Relaxed structures: Ia-3 In2O3(100) on Ibam Ba2ZnSb2(010)

1 cell of In2O3(100) on 2 of Ba2ZnSb2(010), with [010] along [101]; the film is strained by +0.4% and −2.9% in the plane and +1.3% along its normal. The learned potential PET-MAD placed the film on the substrate, for up to three pairs of terminations. DFT then relaxed up to 6 Å on each side of the interface, with the rest of the substrate held and the rest of the film rigid, and the same atoms of each slab alone.

The interface (32 Ba, 64 In, 96 O, 32 Sb and 16 Zn atoms), relaxed in r2SCAN+rVV10:
240
Lattice="6.9684 7.2047 0 -6.9684 7.2047 0 0 0 61.44" pbc="T T F"
Ba 0.003 5.69 6.55
Ba -3.479 8.738 6.552
Ba 3.49 8.738 6.552
Ba 0.003 12.895 6.55
Sb 0.005 2.134 6.897
Sb -3.48 5.096 6.896
Sb 3.488 5.096 6.896
Sb 0.005 9.339 6.897
Zn -1.739 3.614 8.469
Zn 1.747 3.612 8.467
Zn -1.739 10.819 8.469
Zn 1.747 10.817 8.467
Sb 0.005 5.089 9.986
Sb -3.478 9.333 9.985
Sb 3.49 9.333 9.985
Sb 0.005 12.294 9.986
Ba 0.007 1.453 10.395
Ba -3.482 5.762 10.399
Ba 3.486 5.762 10.399
Ba 0.007 8.658 10.395
Ba 0 5.066 13.566
Ba -3.484 9.344 13.566
Ba 3.484 9.344 13.566
Ba 0 12.271 13.566
Sb 0 1.48 13.94
Sb -3.484 5.725 13.94
Sb 3.484 5.725 13.94
Sb 0 8.684 13.94
Zn -5.226 7.205 15.505
Zn -1.742 7.205 15.505
Zn 1.742 7.205 15.505
Zn 5.226 7.205 15.505
Sb 0 5.725 17.071
Sb -3.484 8.684 17.071
Sb 3.484 8.684 17.071
Sb 0 12.93 17.071
Ba 0 2.139 17.444
Ba -3.484 5.066 17.444
Ba 3.484 5.066 17.444
Ba 0 9.344 17.444
Ba 0 5.741 20.653
Ba -3.484 8.668 20.653
Ba 3.484 8.668 20.653
Ba 0 12.946 20.653
Sb 0 2.123 21.027
Sb -3.484 5.082 21.027
Sb 3.484 5.082 21.027
Sb 0 9.328 21.027
Zn -1.742 3.602 22.592
Zn 1.742 3.602 22.592
Zn -1.742 10.807 22.592
Zn 1.742 10.807 22.592
Sb 0 5.082 24.158
Sb -3.484 9.327 24.158
Sb 3.484 9.328 24.158
Sb 0 12.287 24.158
Ba 0 1.464 24.531
Ba -3.484 5.741 24.531
Ba 3.484 5.741 24.531
Ba 0 8.668 24.531
Ba -0.171 5.138 27.643
Ba -0.124 12.311 27.671
Ba -3.54 9.274 27.771
Ba 3.437 9.257 27.796
Sb -3.678 5.626 27.929
Sb -0.019 8.724 27.939
Sb 3.441 5.632 28.146
Sb -0.083 1.565 28.495
Zn 1.603 6.996 29.567
Zn -5.21 7.087 29.674
Zn 5.078 7 29.894
Zn -2.474 6.524 30.032
Sb -0.245 5.624 31.085
Ba -0.264 9.54 31.13
Sb 3.027 8.391 31.324
Sb 0.18 13.039 31.325
Sb -3.639 8.547 31.53
Ba -0.839 2.272 32.323
O -0.149 7.213 32.385
In 1.927 3.924 33.348
Ba -3.966 4.258 33.286
Ba 4.599 6.054 33.402
In -1.941 7.413 33.562
In -5.487 7.544 33.737
In 1.451 7.644 33.812
O -2.207 2.672 34.516
O -2.13 5.593 34.608
O 1.233 5.565 34.603
O 6.391 7.423 34.589
O 1.475 9.776 34.56
O 1.186 2.329 34.743
O 3.638 4.079 34.77
O -3.575 7.913 34.791
O -5.353 5.788 34.986
O -0.407 7.814 35.029
O 3.144 7.45 35.105
In -0.642 2.047 35.871
In -0.406 5.781 35.936
In 3.197 9.409 35.944
In -3.851 9.572 36.013
In 2.845 5.638 36.141
In -3.597 6.183 36.147
In -0.01 9.589 36.077
In -0.142 13.231 36.151
O -0.262 3.863 36.953
O -3.884 4.223 36.97
O 4.806 5.941 37.005
O -1.873 9.45 37.017
O -0.018 11.443 37.271
O 0.02 0.493 37.379
O 1.214 6.191 37.404
O -4.136 7.867 37.415
O 1.564 9.124 37.406
O 4.719 9.198 37.425
O 2.889 3.912 37.49
O -1.897 6.131 37.486
In -2.074 4.042 38.209
In -2.04 11.291 38.243
In 1.143 4.322 38.599
In 5.121 7.453 38.575
In -2.29 7.945 38.581
In 1.667 11.021 38.578
In 1.406 7.662 38.933
In -5.552 7.712 38.972
O 1.579 2.545 39.693
O -0.59 7.501 39.728
O 3.409 7.862 39.728
O 1.237 12.816 39.693
O -3.495 3.973 39.795
O -0.654 4.186 39.795
O 4.978 5.547 39.788
O -2.161 9.813 39.786
O 1.579 5.813 40.136
O 1.239 9.549 40.135
O -0.408 0.64 40.161
O -3.742 7.518 40.16
In -0.099 2.528 41.124
In -4.05 5.63 41.124
In -0.333 5.88 41.145
In -3.816 9.482 41.145
In 3.152 9.482 41.145
In -0.333 13.084 41.146
In 3.384 6.129 41.168
In -0.565 9.231 41.167
O 3.077 4.242 42.131
O -0.259 11.12 42.131
O -1.905 2.211 42.155
O -2.244 5.946 42.156
O 1.495 1.946 42.504
O -5.644 6.212 42.504
O -0.012 7.574 42.498
O 2.83 7.788 42.496
O -0.075 4.26 42.563
O 5.063 6.149 42.598
O -2.245 9.214 42.598
O 2.894 11.103 42.563
In -2.074 4.078 43.39
In -2.074 11.283 43.363
In 1.633 3.825 43.723
In -1.851 7.428 43.711
In 4.671 7.935 43.709
In 1.186 11.536 43.722
In -5.559 7.681 44.043
In 1.411 7.68 44.071
O 1.237 5.611 44.835
O 1.579 9.75 44.835
O -2.161 2.609 44.929
O 3.473 3.973 44.937
O -1.99 5.547 44.93
O 6.379 7.501 44.871
O -3.56 7.862 44.871
O -0.654 11.39 44.937
O 1.239 2.344 45.278
O -5.389 5.813 45.278
O 3.226 7.518 45.302
O -0.408 7.844 45.303
In -0.565 2.026 46.309
In 2.919 5.63 46.267
In -0.333 5.879 46.288
In -3.584 6.129 46.31
In -3.817 9.482 46.288
In 3.152 9.482 46.287
In -0.099 9.732 46.266
In -0.333 13.085 46.288
O -0.259 3.915 47.273
O -3.891 4.242 47.273
O 4.724 5.946 47.298
O -1.905 9.416 47.297
O -0.012 0.37 47.64
O 1.324 6.212 47.646
O -4.138 7.788 47.638
O 1.495 9.151 47.647
O 2.894 3.898 47.705
O -1.906 6.149 47.74
O 4.723 9.214 47.74
O -0.075 11.464 47.705
In -2.088 4.051 48.511
In -2.082 11.3 48.524
In 1.185 4.28 48.844
In -2.294 7.953 48.824
In 1.628 11.045 48.85
In 5.129 7.433 48.865
In 1.439 7.651 49.169
In -5.553 7.797 49.193
O 1.28 12.896 49.848
O 1.663 2.588 49.998
O 3.403 7.814 50.027
O -2.218 9.817 49.999
O -0.669 4.079 50.067
O 5.017 5.567 50.09
O -0.563 7.483 50.105
O -3.528 3.941 50.195
O -0.413 0.693 50.441
O 1.556 5.759 50.417
O -3.705 7.581 50.366
O 1.235 9.51 50.383
In -4.031 5.774 51.273
In -0.375 5.764 51.336
In -0.643 9.312 51.283
In 3.369 5.946 51.444
In 3.064 9.412 51.439
In -0.221 13.163 51.381
In 0.092 2.534 51.523
In -3.78 9.379 51.648
O -0.175 11.151 52.165
O -2.252 5.948 52.311
O -1.884 2.231 52.429
O 3.359 4.168 52.504
O 1.493 1.652 52.699
O -5.483 6.046 52.716
O 2.755 7.661 52.703
O -1.997 9.06 52.821
O -0.08 4.333 52.883
O 5.276 6.106 52.986
In -2.068 4.184 53.324
O 2.963 10.666 53.461
In 4.572 7.845 53.603
In -1.874 11.065 53.587
In 1.122 11.571 53.845
O -0.458 11.288 55.047

The strained slab of Ia-3 In2O3(100) alone (64 In and 96 O atoms), relaxed in r2SCAN+rVV10:
160
Lattice="6.9684 7.2047 0 -6.9684 7.2047 0 0 0 35.84" pbc="T T F"
O -0.265 7.729 6.6
In -1.841 7.42 7.799
In 1.705 3.908 7.988
In 1.156 7.886 8.061
O -3.681 8.309 8.209
In -5.636 7.609 8.3
O 0.972 5.635 8.642
O 6.311 7.449 8.754
O 1.278 9.902 8.816
O 3.496 4.105 8.946
O -2.214 5.739 8.909
O -2.224 2.933 8.953
O 2.892 7.594 9.148
O 1.157 2.349 9.206
O -5.45 5.862 9.336
O -0.53 7.812 9.474
In 3.059 9.592 9.986
In -0.82 2.032 10.105
In -0.503 5.787 10.237
In 2.864 5.805 10.192
In -3.801 9.558 10.2
In -0.084 9.664 10.345
In -0.36 13.214 10.287
In -3.664 5.996 10.351
O -0.316 3.862 11.203
O 4.682 6 11.221
O -1.958 9.459 11.249
O -3.993 4.193 11.269
O 1.221 6.192 11.546
O -4.167 7.831 11.454
O -0.162 11.496 11.529
O -0.062 0.472 11.575
O 2.839 3.945 11.625
O 1.48 9.156 11.639
O 4.576 9.178 11.655
O -2.003 6.076 11.781
In -2.144 3.971 12.436
In -2.16 11.318 12.46
In 1.108 4.33 12.768
In 5.054 7.481 12.786
In -2.353 7.922 12.776
In 1.566 11.018 12.804
In -5.608 7.712 13.119
In 1.355 7.665 13.103
O 1.516 2.548 13.897
O -0.653 7.504 13.932
O 3.345 7.865 13.932
O 1.174 12.819 13.897
O -3.559 3.976 13.999
O -0.717 4.188 13.999
O 4.915 5.55 13.991
O -2.224 9.816 13.99
O 1.516 5.816 14.339
O 1.176 9.552 14.339
O -0.471 0.642 14.365
O -3.805 7.521 14.363
In -0.162 2.531 15.328
In -4.113 5.633 15.328
In -0.396 5.883 15.349
In -3.879 9.485 15.349
In 3.088 9.485 15.349
In -0.396 13.087 15.35
In 3.321 6.132 15.371
In -0.629 9.234 15.371
O 3.014 4.245 16.334
O -0.322 11.123 16.334
O -1.968 2.214 16.359
O -2.308 5.949 16.36
O 1.432 1.949 16.708
O -5.708 6.215 16.707
O -0.075 7.577 16.701
O 2.767 7.791 16.699
O -0.139 4.263 16.766
O 4.999 6.152 16.801
O -2.308 9.217 16.802
O 2.831 11.106 16.767
In -2.138 4.081 17.594
In -2.138 11.286 17.567
In 1.57 3.828 17.926
In -1.914 7.43 17.915
In 4.608 7.938 17.913
In 1.123 11.539 17.926
In -5.622 7.684 18.246
In 1.348 7.682 18.274
O 1.174 5.614 19.039
O 1.516 9.753 19.039
O -2.224 2.612 19.132
O 3.41 3.976 19.141
O -2.053 5.55 19.134
O 6.315 7.504 19.074
O -3.623 7.865 19.075
O -0.717 11.393 19.141
O 1.176 2.347 19.482
O -5.453 5.816 19.482
O 3.163 7.521 19.506
O -0.471 7.847 19.507
In -0.629 2.029 20.513
In 2.856 5.633 20.47
In -0.396 5.882 20.492
In -3.648 6.132 20.514
In -3.88 9.485 20.491
In 3.089 9.485 20.491
In -0.162 9.735 20.47
In -0.396 13.088 20.492
O -0.322 3.918 21.477
O -3.954 4.245 21.477
O 4.661 5.949 21.502
O -1.968 9.419 21.501
O -0.075 0.373 21.844
O 1.261 6.215 21.85
O -4.202 7.791 21.842
O 2.831 3.901 21.909
O -1.969 6.152 21.944
O 1.432 9.153 21.85
O 4.66 9.217 21.944
O -0.139 11.467 21.909
In -2.152 4.054 22.714
In -2.146 11.303 22.728
In 1.122 4.282 23.047
In -2.357 7.956 23.028
In 5.066 7.436 23.068
In 1.564 11.048 23.053
In 1.375 7.654 23.373
In -5.617 7.799 23.397
O 1.216 12.899 24.052
O 1.599 2.591 24.202
O 3.339 7.816 24.231
O -2.282 9.82 24.203
O -0.733 4.082 24.271
O 4.954 5.57 24.294
O -0.626 7.485 24.309
O -3.591 3.944 24.399
O -0.476 0.696 24.644
O 1.493 5.762 24.621
O -3.769 7.584 24.57
O 1.171 9.513 24.586
In -4.094 5.777 25.477
In -0.438 5.767 25.54
In -0.706 9.315 25.487
In 3.306 5.949 25.648
In 3.001 9.415 25.643
In -0.285 13.166 25.584
In 0.028 2.537 25.727
In -3.843 9.382 25.852
O -0.239 11.154 26.369
O -2.315 5.951 26.515
O -1.948 2.234 26.632
O 3.296 4.171 26.708
O 1.43 1.655 26.903
O -5.547 6.049 26.92
O 2.691 7.664 26.907
O -2.061 9.063 27.025
O -0.143 4.336 27.087
O 5.213 6.109 27.189
In -2.131 4.187 27.527
O 2.9 10.669 27.664
In 4.509 7.848 27.807
In -1.937 11.068 27.79
In 1.058 11.574 28.048
O -0.521 11.29 29.251

The interface (32 Ba, 64 In, 96 O, 32 Sb and 16 Zn atoms), relaxed in r2SCAN+rVV10:
240
Lattice="6.9684 7.2047 0 -6.9684 7.2047 0 0 0 64" pbc="T T F"
Ba 0.003 5.69 7.725
Ba -3.479 8.738 7.726
Ba 3.49 8.738 7.726
Ba 0.003 12.895 7.725
Sb 0.005 2.134 8.072
Sb -3.48 5.096 8.071
Sb 3.488 5.096 8.071
Sb 0.005 9.339 8.072
Zn -1.739 3.614 9.643
Zn 1.747 3.612 9.642
Zn -1.739 10.819 9.643
Zn 1.747 10.817 9.642
Sb 0.005 5.089 11.161
Sb -3.478 9.333 11.16
Sb 3.49 9.333 11.16
Sb 0.005 12.294 11.161
Ba 0.007 1.453 11.57
Ba -3.482 5.762 11.573
Ba 3.486 5.762 11.573
Ba 0.007 8.658 11.57
Ba 0 5.066 14.741
Ba -3.484 9.344 14.741
Ba 3.484 9.344 14.741
Ba 0 12.271 14.741
Sb 0 1.48 15.115
Sb -3.484 5.725 15.115
Sb 3.484 5.725 15.115
Sb 0 8.684 15.115
Zn -5.226 7.205 16.68
Zn -1.742 7.205 16.68
Zn 1.742 7.205 16.68
Zn 5.226 7.205 16.68
Sb 0 5.725 18.245
Sb -3.484 8.684 18.245
Sb 3.484 8.684 18.245
Sb 0 12.93 18.245
Ba 0 2.139 18.619
Ba -3.484 5.066 18.619
Ba 3.484 5.066 18.619
Ba 0 9.344 18.619
Ba 0 5.741 21.828
Ba -3.484 8.668 21.828
Ba 3.484 8.668 21.828
Ba 0 12.946 21.828
Sb 0 2.123 22.202
Sb -3.484 5.082 22.202
Sb 3.484 5.082 22.202
Sb 0 9.328 22.202
Zn -1.742 3.602 23.767
Zn 1.742 3.602 23.767
Zn -1.742 10.807 23.767
Zn 1.742 10.807 23.767
Sb 0 5.082 25.332
Sb -3.484 9.327 25.332
Sb 3.484 9.328 25.332
Sb 0 12.287 25.332
Ba 0 1.464 25.706
Ba -3.484 5.741 25.706
Ba 3.484 5.741 25.706
Ba 0 8.668 25.706
Ba -3.289 9.204 28.821
Ba 3.515 9.36 28.849
Ba 0.021 12.284 28.879
Ba -0.072 5.216 28.981
Sb -0.034 1.59 29.212
Sb -3.537 5.628 29.198
Sb 3.519 5.6 29.442
Sb 0.159 8.797 29.427
Zn -5.151 7.297 30.598
Zn 5.225 7.258 30.773
Zn 1.75 7.187 30.932
Zn -1.01 8.2 31.753
Sb -3.635 8.875 32.176
Sb 0.183 13.208 32.279
Sb 0.118 5.657 32.475
Sb 3.51 8.637 32.511
Ba -0.088 2.303 32.732
Ba -3.315 4.931 32.797
Ba 3.39 5.081 33.074
O -3.631 7.345 33.57
O -0.672 8.503 33.665
In 1.022 7.553 34.585
Ba -0.311 10.875 34.584
In -5.492 7.076 34.714
In 4.767 7.584 34.903
In -2.134 7.547 35.061
O -0.053 1.214 35.188
O 2.742 6.566 35.288
O -2.344 5.38 35.626
O 1.289 9.305 35.867
O -2.061 9.554 35.929
O 1.275 12.545 35.888
O 5.13 5.756 35.998
O -0.367 7.213 36.242
O -4.032 7.552 36.246
O 4.586 9.091 36.297
In -0.758 5.362 37.144
In -3.912 5.559 37.139
In 3.16 5.647 37.15
In -0.481 1.944 37.184
In 2.81 9.03 37.296
In -0.403 9.064 37.334
In -3.641 9.34 37.294
In -0.233 12.979 37.363
O 1.153 5.626 38.122
O 1.446 1.941 38.191
O 3.118 10.88 38.195
O -0.507 11.088 38.179
O -0.713 3.62 38.47
O 3.346 3.976 38.467
O 3.373 7.281 38.492
O 6.221 7.486 38.511
O -2.278 5.924 38.55
O -2.076 8.819 38.641
O -5.482 5.853 38.676
O 1.177 8.934 38.743
In 1.304 3.801 39.405
In 1.319 11.015 39.455
In -2.389 4.042 39.775
In 1.537 7.095 39.765
In -5.868 7.645 39.782
In -1.958 10.729 39.801
In -2.169 7.355 40.142
In 4.791 7.389 40.129
O -1.998 2.248 40.881
O 4.629 5.314 40.881
O -4.166 7.203 40.916
O -0.168 7.565 40.916
O 1.231 2.311 40.974
O 1.401 5.25 40.975
O -0.104 10.881 40.983
O 2.738 11.093 40.983
O -1.998 5.515 41.324
O 6.618 7.221 41.347
O 2.984 7.547 41.349
O -2.337 9.252 41.323
In -0.425 1.98 42.333
In -3.909 5.583 42.333
In 3.059 5.582 42.334
In -0.425 9.185 42.333
In 3.293 9.435 42.312
In -0.658 12.538 42.312
In -0.193 5.832 42.355
In -4.142 8.934 42.355
O 3.133 3.618 43.319
O -0.499 3.944 43.318
O 1.487 9.118 43.343
O 1.147 12.854 43.344
O 4.716 5.914 43.691
O -3.589 7.277 43.685
O -0.747 7.491 43.683
O 4.887 8.853 43.692
O 1.147 1.712 43.786
O -3.652 3.962 43.75
O 1.486 5.852 43.785
O -0.683 10.806 43.751
In 1.317 3.781 44.551
In 1.317 10.985 44.578
In -1.943 3.528 44.91
In -5.428 7.13 44.899
In 1.095 7.637 44.897
In -2.391 11.238 44.91
In 4.801 7.384 45.23
In -2.166 7.382 45.258
O -2.339 5.314 46.023
O -1.998 9.453 46.023
O -0.168 0.36 46.059
O -0.104 3.676 46.125
O 2.738 3.888 46.125
O 2.802 7.203 46.058
O 1.231 9.516 46.116
O 1.401 12.455 46.118
O 4.971 5.516 46.466
O -0.35 7.221 46.49
O -3.985 7.547 46.491
O 4.631 9.252 46.465
In -0.425 1.98 47.475
In -0.658 5.333 47.454
In -3.91 5.582 47.476
In 3.059 5.583 47.475
In 2.826 8.934 47.497
In -0.425 9.185 47.475
In -3.675 9.435 47.454
In -0.193 13.037 47.498
O 1.487 1.914 48.485
O 1.147 5.649 48.486
O 3.133 10.823 48.461
O -0.5 11.149 48.461
O -2.253 5.914 48.834
O 3.38 7.277 48.828
O 6.222 7.491 48.826
O -2.081 8.853 48.834
O -0.683 3.601 48.893
O 3.316 3.962 48.893
O -5.482 5.852 48.928
O 1.147 8.916 48.928
In 1.317 3.781 49.684
In 1.317 10.986 49.681
In 1.535 7.122 50.031
In -5.872 7.645 50.031
In -2.372 3.995 50.056
In -1.961 10.772 50.056
In -2.167 7.384 50.395
In 4.801 7.384 50.368
O -1.978 2.207 51.127
O 4.61 5.357 51.126
O 1.17 2.3 51.157
O 1.461 5.262 51.158
O -0.118 10.941 51.287
O 2.751 11.034 51.288
O -4.158 7.248 51.351
O -0.176 7.525 51.35
O -2.033 5.547 51.647
O 6.637 7.227 51.58
O 2.963 7.542 51.579
O -2.302 9.225 51.646
In -4.251 9.129 52.547
In -3.965 5.511 52.556
In -0.086 5.641 52.55
In -0.368 9.259 52.556
In 3.344 9.33 52.567
In -0.712 12.643 52.567
In -0.399 1.85 52.712
In 3.032 5.713 52.708
O 3.154 3.719 53.42
O -0.523 3.847 53.42
O 1.484 9.204 53.507
O 1.148 12.78 53.507
O 1.27 1.748 54.008
O 1.363 5.822 54.008
O 4.803 5.893 53.954
O 4.795 8.881 53.956
O -3.615 4.237 54.356
O -0.719 10.54 54.353
In 1.318 10.992 54.506
In 1.317 3.784 54.999
In -1.811 3.398 55.059
In -2.526 11.376 55.056
O -0.331 3.754 56.29
O 2.964 3.808 56.289

The strained slab of Ia-3 In2O3(100) alone (64 In and 96 O atoms), relaxed in r2SCAN+rVV10:
160
Lattice="6.9684 7.2047 0 -6.9684 7.2047 0 0 0 35.84" pbc="T T F"
O -3.799 7.357 6.541
O -0.494 7.397 6.541
In -5.276 6.998 7.772
In -2.147 7.377 7.806
In 0.983 7.757 7.772
In 4.822 7.377 8.262
O -0.11 0.622 8.473
O 2.785 6.929 8.474
O -2.197 5.343 8.814
O -2.096 9.41 8.814
O 1.339 9.485 8.871
O 1.335 12.474 8.871
O 4.992 5.631 9.331
O 4.651 9.123 9.332
O -0.284 7.31 9.424
O -4.009 7.444 9.423
In -3.866 5.447 10.112
In -0.428 9.307 10.113
In -0.468 1.888 10.264
In -0.746 5.514 10.27
In 3.144 5.661 10.264
In 2.793 9.026 10.256
In -3.547 9.24 10.27
In -0.118 12.931 10.256
O 1.47 1.946 11.172
O 1.206 5.603 11.172
O 3.172 10.819 11.244
O -0.496 11.14 11.245
O -0.659 3.63 11.475
O 3.335 3.919 11.475
O 3.382 7.323 11.553
O 6.261 7.43 11.553
O -5.44 5.805 11.705
O -2.287 5.896 11.664
O -2.006 8.858 11.664
O 1.147 8.948 11.705
In 1.338 3.774 12.421
In 1.338 10.979 12.451
In -2.367 4.034 12.787
In 1.541 7.159 12.763
In -5.833 7.594 12.762
In -1.926 10.719 12.787
In -2.146 7.377 13.137
In 4.822 7.376 13.14
O -1.977 2.241 13.896
O 4.65 5.306 13.896
O -4.145 7.196 13.931
O -0.147 7.558 13.932
O 1.252 2.304 13.99
O 1.422 5.243 13.991
O -0.083 10.873 13.998
O 2.759 11.086 13.998
O -1.977 5.508 14.339
O -2.316 9.245 14.339
O 6.639 7.213 14.363
O 3.005 7.54 14.364
In -0.404 1.973 15.348
In -3.888 5.576 15.349
In 3.08 5.575 15.349
In -0.404 9.178 15.349
In 3.314 9.428 15.327
In -0.637 12.53 15.328
In -0.172 5.825 15.371
In -4.121 8.927 15.37
O 3.154 3.611 16.334
O -0.478 3.937 16.334
O 1.508 9.111 16.358
O 1.168 12.846 16.359
O 4.737 5.907 16.707
O -3.568 7.27 16.701
O -0.726 7.483 16.699
O 4.908 8.846 16.707
O 1.168 1.704 16.801
O -3.631 3.955 16.766
O 1.507 5.844 16.801
O -0.662 10.799 16.766
In 1.338 3.774 17.566
In 1.338 10.978 17.593
In -1.922 3.521 17.926
In -5.407 7.123 17.915
In 1.116 7.63 17.913
In -2.37 11.231 17.925
In 4.822 7.377 18.246
In -2.145 7.375 18.274
O -2.318 5.306 19.038
O -1.977 9.446 19.038
O -0.147 0.353 19.074
O -0.083 3.669 19.14
O 2.759 3.881 19.14
O 2.823 7.196 19.074
O 1.252 9.509 19.132
O 1.422 12.448 19.133
O 4.992 5.508 19.481
O -0.329 7.213 19.505
O -3.964 7.54 19.506
O 4.652 9.244 19.481
In -0.404 1.973 20.491
In -0.637 5.326 20.47
In -3.889 5.575 20.491
In 3.08 5.576 20.491
In 2.847 8.927 20.512
In -0.404 9.177 20.49
In -3.654 9.428 20.469
In -0.172 13.029 20.513
O 1.508 1.906 21.5
O 1.168 5.642 21.501
O 3.154 10.816 21.476
O -0.478 11.142 21.476
O -2.232 5.907 21.849
O 3.401 7.27 21.843
O 6.243 7.483 21.841
O -2.06 8.846 21.85
O -0.662 3.594 21.909
O 3.337 3.955 21.908
O -5.461 5.844 21.943
O 1.168 8.909 21.944
In 1.338 3.774 22.699
In 1.338 10.979 22.696
In 1.556 7.115 23.047
In -5.851 7.638 23.046
In -2.352 3.988 23.072
In -1.94 10.765 23.071
In -2.146 7.377 23.41
In 4.822 7.377 23.383
O -1.957 2.2 24.143
O 4.631 5.349 24.141
O 1.191 2.293 24.172
O 1.482 5.255 24.174
O -0.097 10.934 24.302
O 2.772 11.026 24.303
O -4.137 7.24 24.367
O -0.155 7.517 24.366
O 6.658 7.22 24.596
O 2.984 7.535 24.595
O -2.012 5.539 24.662
O -2.281 9.218 24.662
In -3.944 5.504 25.572
In -0.065 5.634 25.566
In -4.23 9.122 25.563
In -0.347 9.252 25.572
In 3.365 9.322 25.582
In -0.691 12.636 25.583
In -0.378 1.843 25.727
In 3.053 5.705 25.724
O 3.175 3.712 26.436
O -0.502 3.839 26.436
O 1.505 9.197 26.522
O 1.169 12.773 26.523
O 1.291 1.74 27.023
O 1.384 5.815 27.023
O 4.824 5.886 26.969
O 4.816 8.874 26.972
O -3.594 4.229 27.371
O -0.698 10.532 27.369
In 1.339 10.984 27.521
In 1.338 3.776 28.015
In -1.79 3.39 28.074
In -2.505 11.369 28.072
O -0.31 3.747 29.306
O 2.985 3.801 29.304
